Relaxed structures from a DFT study of interstitial B at the (211) twin boundary in C11b MoSi2

They can include metastable forms and reference structures, such as a clean host or a free molecule. Learned potentials proposed many of the starting structures, and made any amorphous part.

A periodic cell (BMo54Si108), relaxed in r2SCAN with the first 27 atoms held:
163
Lattice="9.3072 3.9741 0 -2.8638 7.9482 0 0 0 25.7905" pbc="T T T"
Si 2.416 1.408 0
Mo 4.375 2.888 0
Si -0.39 4.099 0
Si 6.769 4.099 0
Si 4.564 5.382 0
Mo -0.637 6.862 0
Mo 6.523 6.862 0
Si 1.757 8.073 0
Si 6.712 9.357 0
Si 1.405 5.664 1.226
Si 8.564 5.664 1.226
Si 3.553 9.638 1.226
Mo 1.447 3.079 1.564
Mo 3.594 7.053 1.564
Mo 5.742 11.027 1.564
Si 3.587 4.451 1.991
Si -1.425 8.425 1.991
Si 5.735 8.425 1.991
Si 3.587 4.451 23.8
Si -1.425 8.425 23.8
Si 5.735 8.425 23.8
Mo 1.447 3.079 24.226
Mo 3.594 7.053 24.226
Mo 5.742 11.027 24.226
Si 1.405 5.664 24.564
Si 8.564 5.664 24.564
Si 3.553 9.638 24.564
Si 3.617 1.918 2.434
Si -1.397 5.892 2.437
Si 5.763 5.893 2.439
Mo 5.72 3.32 2.947
Mo 0.708 7.293 2.944
Mo 7.867 7.293 2.948
Si 0.692 4.709 3.418
Si 7.851 4.711 3.42
Si 2.841 8.686 3.417
Si 0.724 2.182 3.84
Si 2.874 6.157 3.839
Si 5.02 10.131 3.841
Mo 2.866 3.577 4.329
Mo -2.146 7.551 4.333
Mo 5.014 7.553 4.334
Si 5.009 4.987 4.823
Si 0 8.96 4.808
Si 7.157 8.959 4.824
Si 5.023 2.448 5.247
Si 0.012 6.419 5.24
Si 7.169 6.424 5.25
Mo 2.152 7.815 5.746
Mo 0.007 3.84 5.754
Mo 7.164 3.845 5.754
Si -0.003 1.267 6.207
Si 2.156 5.234 6.201
Si 4.296 9.21 6.211
Si 2.161 2.696 6.66
Si 4.303 6.68 6.674
Si 6.44 10.65 6.664
Mo 4.296 4.095 7.147
Mo -0.709 8.07 7.138
Mo 6.447 8.077 7.156
Si -0.708 5.479 7.628
Si 6.431 5.498 7.636
Si 1.431 9.457 7.633
Si 1.452 6.928 8.047
Si -0.712 2.967 8.087
Si 6.449 2.951 8.066
Mo 1.452 4.349 8.557
Mo 8.595 4.368 8.564
Mo 3.578 8.334 8.561
Si 1.434 1.789 9.034
Si 3.61 5.753 9.037
Si 5.706 9.723 9.05
Si -1.503 7.198 9.33
Si 3.63 3.213 9.48
Si 5.777 7.209 9.495
Mo 5.753 4.625 9.938
Mo -1.404 4.675 9.974
Mo 0.717 8.552 9.975
Si 0.901 5.957 10.371
Si 7.862 6.031 10.46
Si 2.824 9.993 10.456
Si 0.74 3.465 10.906
Si 7.849 3.502 10.897
Si 2.881 7.451 10.905
B -0.633 6.917 11.202
Mo 0.732 0.872 11.325
Mo 2.89 4.835 11.328
Mo 4.959 8.82 11.32
Si 2.92 2.269 11.714
Si 5.049 6.244 11.689
Si 6.929 10.154 11.883
Mo -0.062 5.101 12.839
Si -0.266 2.572 12.889
Mo 7.082 5.062 12.902
Si 1.947 6.514 12.913
Mo 2.079 9.007 12.904
Si 4.017 10.517 12.903
Si 4.705 3.836 12.97
Si 6.813 7.783 12.988
Si -0.244 7.83 13.161
Si 2.858 2.31 14.115
Si -2.18 6.301 14.138
Si 5.005 6.258 14.122
Mo 0.684 0.916 14.485
Mo 2.842 4.861 14.481
Mo 4.958 8.837 14.482
Si 0.694 3.502 14.901
Si 7.854 3.499 14.907
Si 2.855 7.463 14.92
Si 0.663 6.029 15.327
Si 7.825 6.035 15.352
Si 2.815 10.003 15.353
Mo -1.445 4.634 15.827
Mo 5.72 4.625 15.841
Mo 0.703 8.595 15.821
Si 3.592 3.23 16.331
Si -1.43 7.211 16.34
Si 5.733 7.209 16.327
Si 1.411 1.797 16.757
Si 3.56 5.762 16.759
Si 5.7 9.739 16.756
Mo 1.418 4.371 17.231
Mo 8.578 4.373 17.237
Mo 3.562 8.343 17.241
Si -0.725 2.964 17.726
Si 6.435 2.961 17.731
Si 1.422 6.934 17.726
Si -0.734 5.496 18.153
Si 6.424 5.498 18.157
Si 1.415 9.469 18.163
Mo 4.283 4.104 18.649
Mo -0.727 8.082 18.648
Mo 6.431 8.081 18.646
Si 2.138 2.712 19.116
Si 4.287 6.684 19.119
Si 6.434 10.659 19.119
Si -0.012 1.27 19.583
Si 2.137 5.243 19.584
Si 4.285 9.217 19.585
Mo -0.007 3.848 20.042
Mo 7.152 3.848 20.044
Mo 2.14 7.82 20.044
Si 5.012 2.453 20.544
Si 0 6.427 20.543
Si 7.16 6.428 20.543
Si 5 4.991 20.968
Si -0.013 8.966 20.968
Si 7.147 8.966 20.967
Mo 2.859 3.582 21.462
Mo -2.153 7.556 21.461
Mo 5.007 7.556 21.462
Si 0.719 2.186 21.948
Si 2.866 6.16 21.949
Si 5.014 10.134 21.949
Si 0.687 4.714 22.371
Si 7.847 4.714 22.371
Si 2.835 8.688 22.371
Mo 5.715 3.321 22.848
Mo 0.703 7.295 22.848
Mo 7.863 7.296 22.847
Si 3.611 1.92 23.349
Si -1.401 5.894 23.348
Si 5.759 5.894 23.349

A periodic cell (BMo54Si108), relaxed in r2SCAN with the first 27 atoms held:
163
Lattice="9.3072 3.9741 0 -2.8638 7.9482 0 0 0 25.7905" pbc="T T T"
Si 2.416 1.408 0
Mo 4.375 2.888 0
Si -0.39 4.099 0
Si 6.769 4.099 0
Si 4.564 5.382 0
Mo -0.637 6.862 0
Mo 6.523 6.862 0
Si 1.757 8.073 0
Si 6.712 9.357 0
Si 1.405 5.664 1.226
Si 8.564 5.664 1.226
Si 3.553 9.638 1.226
Mo 1.447 3.079 1.564
Mo 3.594 7.053 1.564
Mo 5.742 11.027 1.564
Si 3.587 4.451 1.991
Si -1.425 8.425 1.991
Si 5.735 8.425 1.991
Si 3.587 4.451 23.8
Si -1.425 8.425 23.8
Si 5.735 8.425 23.8
Mo 1.447 3.079 24.226
Mo 3.594 7.053 24.226
Mo 5.742 11.027 24.226
Si 1.405 5.664 24.564
Si 8.564 5.664 24.564
Si 3.553 9.638 24.564
Si 3.616 1.92 2.435
Si -1.396 5.895 2.438
Si 5.764 5.895 2.437
Mo 5.721 3.323 2.938
Mo 0.709 7.296 2.94
Mo 7.87 7.297 2.941
Si 0.693 4.715 3.419
Si 7.854 4.715 3.418
Si 2.842 8.687 3.416
Si 0.726 2.187 3.841
Si 2.875 6.159 3.837
Si 5.023 10.135 3.839
Mo 2.867 3.582 4.324
Mo -2.143 7.556 4.328
Mo 5.016 7.556 4.325
Si 5.011 4.994 4.818
Si -0.002 8.967 4.816
Si 7.158 8.966 4.821
Si 5.027 2.457 5.234
Si 0.013 6.428 5.243
Si 7.171 6.428 5.246
Mo 0.005 3.85 5.746
Mo 7.167 3.849 5.742
Mo 2.157 7.819 5.74
Si 0.003 1.27 6.205
Si 2.153 5.243 6.202
Si 4.302 9.217 6.201
Si 2.151 2.716 6.673
Si 4.304 6.684 6.669
Si 6.449 10.657 6.669
Mo 4.301 4.106 7.134
Mo -0.704 8.085 7.139
Mo 6.445 8.08 7.141
Si -0.711 5.495 7.634
Si 6.441 5.5 7.631
Si 1.449 9.481 7.567
Si -0.71 2.965 8.065
Si 6.457 2.962 8.057
Si 1.443 6.931 8.065
Mo 1.445 4.367 8.555
Mo 8.599 4.37 8.551
Mo 3.577 8.346 8.551
Si 1.424 1.804 9.016
Si 3.585 5.76 9.032
Si 5.721 9.736 9.04
Si -1.437 7.191 9.431
Si 3.618 3.229 9.465
Si 5.764 7.208 9.469
Mo 5.748 4.625 9.932
Mo 0.728 8.593 9.947
Mo -1.411 4.642 9.952
Si 7.852 6.032 10.437
Si 2.853 10.007 10.432
Si 0.68 6.04 10.489
Si 0.725 3.49 10.89
Si 7.876 3.492 10.896
Si 2.902 7.451 10.879
Mo 0.704 0.895 11.306
Mo 2.871 4.855 11.31
Mo 5.004 8.832 11.316
Si 2.854 2.311 11.722
Si 5.062 6.248 11.671
Si -2.14 6.274 11.694
B -0.058 8.027 11.813
Si -0.265 2.566 12.897
Si 4.697 3.834 12.907
Mo -0.05 5.058 12.921
Mo 7.083 5.051 12.895
Si 1.977 6.489 12.882
Si 6.84 7.816 12.894
Mo 2.083 8.99 12.875
Si 4.023 10.502 12.886
Si -0.2 7.621 13.667
Si 2.821 2.312 14.077
Si -2.215 6.241 14.077
Si 5.04 6.246 14.118
Mo 0.64 0.899 14.513
Mo 2.851 4.851 14.489
Mo 4.981 8.831 14.47
Si 0.692 3.486 14.912
Si 7.845 3.489 14.898
Si 2.871 7.445 14.907
Si 2.822 9.994 15.339
Si 0.708 5.984 15.378
Si 7.813 6.03 15.368
Mo 0.701 8.58 15.807
Mo -1.438 4.63 15.853
Mo 5.722 4.617 15.852
Si 3.592 3.219 16.323
Si 5.738 7.203 16.325
Si -1.462 7.183 16.357
Si 1.405 1.789 16.771
Si 3.569 5.753 16.763
Si 5.698 9.73 16.755
Mo 3.557 8.337 17.234
Mo 1.429 4.355 17.252
Mo 8.571 4.362 17.251
Si -0.727 2.957 17.731
Si 6.436 2.953 17.732
Si 1.426 6.929 17.734
Si -0.731 5.486 18.164
Si 6.423 5.492 18.162
Si 1.424 9.466 18.189
Mo -0.72 8.075 18.648
Mo 4.285 4.096 18.653
Mo 6.427 8.074 18.653
Si 2.139 2.704 19.123
Si 4.288 6.678 19.122
Si 6.433 10.652 19.122
Si -0.013 1.263 19.586
Si 2.139 5.237 19.59
Si 4.287 9.212 19.587
Mo -0.007 3.843 20.049
Mo 2.143 7.815 20.048
Mo 7.151 3.842 20.05
Si 0.002 6.422 20.549
Si 7.16 6.423 20.546
Si 5.014 2.449 20.55
Si 5 4.987 20.971
Si -0.012 8.961 20.973
Si 7.147 8.961 20.97
Mo 2.86 3.577 21.466
Mo -2.151 7.552 21.463
Mo 5.007 7.552 21.465
Si 0.719 2.183 21.951
Si 2.868 6.156 21.953
Si 5.015 10.131 21.951
Si 0.687 4.711 22.373
Si 7.847 4.712 22.372
Si 2.836 8.685 22.373
Mo 0.704 7.293 22.85
Mo 7.863 7.294 22.85
Mo 5.715 3.319 22.851
Si 3.612 1.918 23.353
Si -1.4 5.892 23.351
Si 5.76 5.892 23.352

A periodic cell (BMo54Si108), relaxed in r2SCAN with the first 27 atoms held:
163
Lattice="9.3072 3.9741 0 -2.8638 7.9482 0 0 0 25.7905" pbc="T T T"
Si 2.416 1.408 0
Mo 4.375 2.888 0
Si -0.39 4.099 0
Si 6.769 4.099 0
Si 4.564 5.382 0
Mo -0.637 6.862 0
Mo 6.523 6.862 0
Si 1.757 8.073 0
Si 6.712 9.357 0
Si 1.405 5.664 1.226
Si 8.564 5.664 1.226
Si 3.553 9.638 1.226
Mo 1.447 3.079 1.564
Mo 3.594 7.053 1.564
Mo 5.742 11.027 1.564
Si 3.587 4.451 1.991
Si -1.425 8.425 1.991
Si 5.735 8.425 1.991
Si 3.587 4.451 23.8
Si -1.425 8.425 23.8
Si 5.735 8.425 23.8
Mo 1.447 3.079 24.226
Mo 3.594 7.053 24.226
Mo 5.742 11.027 24.226
Si 1.405 5.664 24.564
Si 8.564 5.664 24.564
Si 3.553 9.638 24.564
Si 3.608 1.92 2.44
Si -1.403 5.896 2.44
Si 5.758 5.896 2.436
Mo 5.711 3.323 2.935
Mo 0.7 7.297 2.94
Mo 7.86 7.298 2.938
Si 0.682 4.717 3.417
Si 7.843 4.717 3.414
Si 2.83 8.69 3.415
Si 0.713 2.189 3.84
Si 2.86 6.162 3.838
Si 5.009 10.137 3.837
Mo 2.851 3.584 4.324
Mo -2.159 7.56 4.325
Mo 5.001 7.559 4.321
Si 4.994 4.997 4.807
Si -0.022 8.969 4.822
Si 7.14 8.97 4.819
Si 5.004 2.456 5.237
Si -0.01 6.433 5.247
Si 7.153 6.432 5.24
Mo -0.017 3.855 5.742
Mo 7.141 3.85 5.731
Mo 2.132 7.825 5.74
Si -0.024 1.274 6.203
Si 2.124 5.251 6.2
Si 4.276 9.221 6.196
Si 2.121 2.717 6.667
Si 4.277 6.691 6.66
Si 6.424 10.663 6.666
Mo 4.273 4.114 7.117
Mo -0.741 8.088 7.143
Mo 6.418 8.087 7.132
Si -0.753 5.509 7.64
Si 6.415 5.505 7.62
Si 1.4 9.471 7.618
Si 6.428 2.965 8.04
Si -0.738 2.969 8.054
Si 1.404 6.944 8.065
Mo 8.559 4.372 8.524
Mo 3.545 8.35 8.544
Mo 1.403 4.388 8.55
Si 1.38 1.804 9.04
Si 3.549 5.781 9.018
Si 5.696 9.746 9.03
Si 3.57 3.252 9.371
Si -1.45 7.22 9.486
Si 5.721 7.215 9.451
Mo 5.706 4.633 9.919
Mo -1.458 4.631 9.953
Mo 0.683 8.626 9.953
Si 7.804 6.045 10.402
Si 2.818 10.011 10.408
Si 0.64 6.036 10.479
Si 0.687 3.49 10.89
Si 7.819 3.484 10.877
Si 2.822 7.487 10.868
Mo 0.54 0.902 11.294
Mo 2.846 4.878 11.29
Mo 4.955 8.836 11.303
Si 3.104 2.499 11.596
Si -2.185 6.284 11.671
Si 5.019 6.253 11.656
B 2.33 1.072 12.589
Si 6.843 7.827 12.805
Si -0.297 2.577 12.912
Mo 7.055 5.041 12.889
Mo -0.037 5.055 12.947
Si 1.994 6.492 12.867
Mo 2.061 9.001 12.934
Si 4.027 10.494 12.897
Si 4.72 3.86 12.953
Si -0.052 7.504 13.664
Si 2.909 2.328 14.121
Si -2.148 6.226 14.069
Si 5.074 6.258 14.114
Mo 0.74 0.878 14.461
Mo 2.877 4.85 14.486
Mo 5.02 8.826 14.458
Si 0.73 3.47 14.899
Si 7.895 3.481 14.886
Si 2.907 7.435 14.912
Si 7.863 6.011 15.343
Si 0.75 5.961 15.438
Si 2.862 9.987 15.352
Mo 5.756 4.608 15.843
Mo 0.743 8.564 15.841
Mo -1.395 4.617 15.861
Si 5.781 7.195 16.317
Si 3.634 3.214 16.353
Si -1.417 7.172 16.351
Si 5.737 9.722 16.746
Si 1.448 1.778 16.772
Si 3.607 5.746 16.765
Mo 8.614 4.357 17.229
Mo 3.597 8.33 17.233
Mo 1.467 4.34 17.253
Si -0.695 2.945 17.727
Si 6.47 2.948 17.731
Si 1.462 6.92 17.748
Si -0.705 5.477 18.167
Si 6.453 5.486 18.158
Si 1.457 9.458 18.199
Mo 4.315 4.092 18.657
Mo -0.696 8.066 18.653
Mo 6.454 8.066 18.65
Si 2.166 2.693 19.132
Si 4.316 6.673 19.125
Si 6.459 10.645 19.12
Si 0.012 1.257 19.587
Si 2.164 5.229 19.594
Si 4.313 9.206 19.588
Mo 0.015 3.837 20.047
Mo 7.177 3.838 20.043
Mo 2.166 7.81 20.05
Si 7.179 6.419 20.544
Si 5.034 2.446 20.554
Si 0.02 6.417 20.552
Si 5.019 4.984 20.975
Si 0.005 8.955 20.977
Si 7.164 8.957 20.97
Mo 2.874 3.573 21.468
Mo -2.138 7.548 21.463
Mo 5.021 7.549 21.466
Si 0.73 2.18 21.952
Si 2.88 6.153 21.955
Si 5.027 10.129 21.951
Si 0.697 4.708 22.373
Si 7.857 4.71 22.371
Si 2.847 8.683 22.375
Mo 5.725 3.319 22.849
Mo 7.872 7.292 22.849
Mo 0.713 7.292 22.85
Si 3.62 1.917 23.358
Si -1.393 5.891 23.354
Si 5.768 5.892 23.355

A periodic cell (BMo54Si108), relaxed in r2SCAN with the first 27 atoms held:
163
Lattice="9.3072 3.9741 0 -2.8638 7.9482 0 0 0 25.7905" pbc="T T T"
Si 2.416 1.408 0
Mo 4.375 2.888 0
Si -0.39 4.099 0
Si 6.769 4.099 0
Si 4.564 5.382 0
Mo -0.637 6.862 0
Mo 6.523 6.862 0
Si 1.757 8.073 0
Si 6.712 9.357 0
Si 1.405 5.664 1.226
Si 8.564 5.664 1.226
Si 3.553 9.638 1.226
Mo 1.447 3.079 1.564
Mo 3.594 7.053 1.564
Mo 5.742 11.027 1.564
Si 3.587 4.451 1.991
Si -1.425 8.425 1.991
Si 5.735 8.425 1.991
Si 3.587 4.451 23.8
Si -1.425 8.425 23.8
Si 5.735 8.425 23.8
Mo 1.447 3.079 24.226
Mo 3.594 7.053 24.226
Mo 5.742 11.027 24.226
Si 1.405 5.664 24.564
Si 8.564 5.664 24.564
Si 3.553 9.638 24.564
Si 3.614 1.919 2.439
Si -1.398 5.893 2.44
Si 5.762 5.893 2.44
Mo 5.719 3.321 2.94
Mo 0.708 7.295 2.941
Mo 7.867 7.295 2.941
Si 0.691 4.713 3.418
Si 7.851 4.713 3.419
Si 2.84 8.687 3.419
Si 0.723 2.184 3.841
Si 2.872 6.159 3.841
Si 5.019 10.133 3.842
Mo 2.865 3.579 4.324
Mo -2.147 7.553 4.325
Mo 5.013 7.553 4.326
Si 5.006 4.989 4.822
Si -0.006 8.963 4.822
Si 7.154 8.963 4.824
Si 5.02 2.45 5.243
Si 0.008 6.424 5.245
Si 7.167 6.425 5.247
Mo 0.002 3.844 5.744
Mo 7.16 3.844 5.742
Mo 2.15 7.819 5.743
Si -0.003 1.264 6.205
Si 2.146 5.241 6.201
Si 4.295 9.214 6.207
Si 2.15 2.706 6.667
Si 4.299 6.685 6.668
Si 6.444 10.653 6.673
Mo 4.294 4.101 7.137
Mo -0.719 8.073 7.134
Mo 6.443 8.076 7.14
Si -0.724 5.494 7.635
Si 6.437 5.495 7.634
Si 1.425 9.471 7.634
Si -0.714 2.953 8.058
Si 6.448 2.955 8.059
Si 1.436 6.938 8.061
Mo 1.439 4.368 8.549
Mo 8.587 4.362 8.545
Mo 3.58 8.34 8.556
Si 1.431 1.773 9.017
Si 3.587 5.761 8.999
Si 5.722 9.733 9.043
Si 3.6 3.237 9.479
Si -1.413 7.197 9.475
Si 5.753 7.207 9.473
Mo 5.731 4.63 9.938
Mo 0.722 8.6 9.934
Mo -1.415 4.623 9.953
Si 0.688 6.033 10.413
Si 7.828 6.011 10.443
Si 2.834 10.01 10.453
Si 0.683 3.45 10.813
Si 7.871 3.48 10.886
Si 2.865 7.492 10.886
Mo 0.681 0.869 11.291
Mo 2.834 4.892 11.333
Mo 4.992 8.835 11.32
Si 2.872 2.257 11.696
Si -2.147 6.251 11.707
Si 5.033 6.261 11.675
Si -0.24 2.524 12.895
B 1.913 3.626 12.894
Si 4.745 3.862 12.899
Mo 0.061 4.97 12.895
Mo 7.086 5.045 12.895
Si 1.869 6.621 12.895
Si -0.366 7.817 12.896
Si 6.862 7.81 12.896
Mo 2.065 9.075 12.896
Si 4.054 10.509 12.895
Si 2.869 2.257 14.095
Si -2.149 6.251 14.084
Si 5.032 6.262 14.115
Mo 0.679 0.868 14.499
Mo 2.832 4.891 14.458
Mo 4.99 8.835 14.471
Si 7.87 3.48 14.904
Si 2.863 7.491 14.905
Si 0.681 3.45 14.977
Si 7.826 6.011 15.347
Si 2.833 10.01 15.337
Si 0.687 6.033 15.377
Mo -1.417 4.623 15.838
Mo 5.729 4.629 15.851
Mo 0.72 8.6 15.856
Si 3.598 3.237 16.313
Si -1.415 7.197 16.316
Si 5.752 7.207 16.318
Si 5.721 9.733 16.748
Si 1.43 1.773 16.774
Si 3.586 5.761 16.791
Mo 1.438 4.368 17.242
Mo 8.586 4.361 17.245
Mo 3.578 8.34 17.235
Si -0.715 2.953 17.732
Si 6.447 2.955 17.731
Si 1.434 6.938 17.73
Si -0.725 5.493 18.156
Si 6.436 5.495 18.156
Si 1.423 9.471 18.157
Mo 4.293 4.101 18.654
Mo -0.72 8.073 18.656
Mo 6.442 8.076 18.651
Si 2.15 2.706 19.124
Si 4.298 6.684 19.123
Si 6.443 10.653 19.117
Si -0.003 1.264 19.586
Si 2.145 5.241 19.59
Si 4.294 9.214 19.584
Mo 0.001 3.844 20.046
Mo 7.159 3.843 20.048
Mo 2.149 7.819 20.047
Si 5.02 2.449 20.547
Si 0.007 6.424 20.545
Si 7.167 6.425 20.544
Si 5.006 4.989 20.968
Si -0.007 8.963 20.969
Si 7.154 8.963 20.967
Mo 2.865 3.579 21.466
Mo -2.147 7.553 21.465
Mo 5.012 7.553 21.465
Si 0.723 2.184 21.949
Si 2.871 6.159 21.95
Si 5.019 10.132 21.949
Si 0.691 4.713 22.371
Si 7.851 4.713 22.371
Si 2.839 8.687 22.371
Mo 0.707 7.295 22.85
Mo 7.866 7.295 22.849
Mo 5.719 3.321 22.851
Si -1.398 5.893 23.35
Si 3.614 1.919 23.351
Si 5.762 5.893 23.35

A periodic cell (BMo54Si108), relaxed in r2SCAN with the first 27 atoms held:
163
Lattice="9.3072 3.9741 0 -2.8638 7.9482 0 0 0 25.7905" pbc="T T T"
Si 2.416 1.408 0
Mo 4.375 2.888 0
Si -0.39 4.099 0
Si 6.769 4.099 0
Si 4.564 5.382 0
Mo -0.637 6.862 0
Mo 6.523 6.862 0
Si 1.757 8.073 0
Si 6.712 9.357 0
Si 1.405 5.664 1.226
Si 8.564 5.664 1.226
Si 3.553 9.638 1.226
Mo 1.447 3.079 1.564
Mo 3.594 7.053 1.564
Mo 5.742 11.027 1.564
Si 3.587 4.451 1.991
Si -1.425 8.425 1.991
Si 5.735 8.425 1.991
Si 3.587 4.451 23.8
Si -1.425 8.425 23.8
Si 5.735 8.425 23.8
Mo 1.447 3.079 24.226
Mo 3.594 7.053 24.226
Mo 5.742 11.027 24.226
Si 1.405 5.664 24.564
Si 8.564 5.664 24.564
Si 3.553 9.638 24.564
Si 3.616 1.918 2.428
Si -1.398 5.892 2.434
Si 5.765 5.893 2.431
Mo 5.72 3.32 2.946
Mo 0.708 7.293 2.949
Mo 7.867 7.295 2.952
Si 0.691 4.708 3.414
Si 7.851 4.711 3.417
Si 2.843 8.686 3.4
Si 0.723 2.184 3.839
Si 2.874 6.155 3.831
Si 5.021 10.132 3.84
Mo 2.868 3.576 4.334
Mo -2.149 7.554 4.337
Mo 5.012 7.553 4.331
Si 5.016 4.985 4.813
Si -0.011 8.967 4.813
Si 7.152 8.961 4.824
Si 5.031 2.442 5.228
Si -0.003 6.42 5.226
Si 7.17 6.427 5.247
Mo 2.16 7.818 5.737
Mo 0.007 3.847 5.76
Mo 7.163 3.842 5.757
Si -0.012 1.271 6.206
Si 2.163 5.22 6.183
Si 4.298 9.21 6.22
Si 4.317 6.685 6.647
Si 2.152 2.714 6.687
Si 6.445 10.655 6.678
Mo 4.311 4.084 7.143
Mo -0.725 8.086 7.144
Mo 6.442 8.074 7.155
Si -0.745 5.482 7.644
Si 6.474 5.494 7.639
Si 1.436 9.47 7.632
Si 1.324 6.933 7.858
Si 6.475 2.946 8.074
Si -0.687 2.964 8.085
Mo 1.46 4.409 8.583
Mo 8.609 4.37 8.572
Mo 3.576 8.299 8.588
Si 3.815 5.691 8.941
Si 1.448 1.794 9.052
Si 5.724 9.736 9.057
Si 3.628 3.213 9.498
Si -1.421 7.215 9.481
Si 5.787 7.215 9.507
B 2.143 6.536 9.632
Mo -1.417 4.634 9.949
Mo 5.766 4.618 9.956
Mo 0.768 8.568 9.952
Si 7.866 6.029 10.471
Si 2.858 10.012 10.484
Si 0.474 6.036 10.666
Si 0.724 3.488 10.926
Si 7.906 3.494 10.933
Si 2.998 7.544 11.145
Mo 0.726 0.907 11.332
Mo 2.837 4.917 11.29
Mo 5.034 8.852 11.347
Si 2.905 2.284 11.71
Si 5.093 6.25 11.729
Si -2.125 6.271 11.734
Si -0.265 2.563 12.914
Si 4.68 3.863 12.936
Mo -0.072 5.053 12.922
Mo 7.097 5.053 12.902
Mo 2.076 9.037 12.915
Si 4.031 10.525 12.926
Si 1.853 6.54 12.968
Si -0.339 7.839 12.99
Si 6.837 7.815 13.003
Si 2.833 2.291 14.118
Si -2.176 6.27 14.123
Si 4.987 6.261 14.125
Mo 0.668 0.894 14.489
Mo 2.817 4.859 14.475
Mo 4.965 8.843 14.494
Si 0.692 3.483 14.924
Si 7.85 3.495 14.922
Si 2.846 7.47 14.931
Si 0.659 6.028 15.374
Si 7.817 6.029 15.357
Si 2.815 10.005 15.37
Mo -1.448 4.627 15.837
Mo 5.713 4.629 15.847
Mo 0.702 8.602 15.843
Si 3.584 3.229 16.328
Si -1.433 7.207 16.332
Si 5.728 7.205 16.333
Si 1.408 1.787 16.764
Si 3.555 5.759 16.761
Si 5.702 9.737 16.763
Mo 1.414 4.369 17.24
Mo 8.572 4.369 17.244
Mo 3.56 8.342 17.247
Si -0.729 2.959 17.735
Si 6.432 2.959 17.739
Si 1.42 6.933 17.738
Si -0.74 5.495 18.161
Si 6.42 5.496 18.162
Si 1.408 9.47 18.162
Mo 4.278 4.103 18.654
Mo -0.732 8.077 18.654
Mo 6.428 8.078 18.654
Si 2.136 2.708 19.123
Si 4.284 6.681 19.123
Si 6.431 10.656 19.122
Si -0.014 1.267 19.588
Si 2.134 5.241 19.589
Si 4.282 9.215 19.59
Mo -0.009 3.846 20.047
Mo 7.15 3.846 20.049
Mo 2.138 7.819 20.049
Si 5.009 2.451 20.547
Si -0.002 6.425 20.547
Si 7.157 6.426 20.547
Si 4.997 4.99 20.971
Si -0.015 8.964 20.971
Si 7.145 8.964 20.971
Mo 2.857 3.58 21.465
Mo -2.155 7.554 21.465
Mo 5.005 7.554 21.465
Si 0.717 2.185 21.951
Si 2.864 6.159 21.951
Si 5.012 10.133 21.951
Si 0.686 4.713 22.373
Si 7.845 4.713 22.373
Si 2.833 8.687 22.373
Mo 7.862 7.295 22.85
Mo 5.714 3.321 22.851
Mo 0.702 7.295 22.85
Si 3.61 1.919 23.35
Si -1.402 5.893 23.35
Si 5.758 5.893 23.349
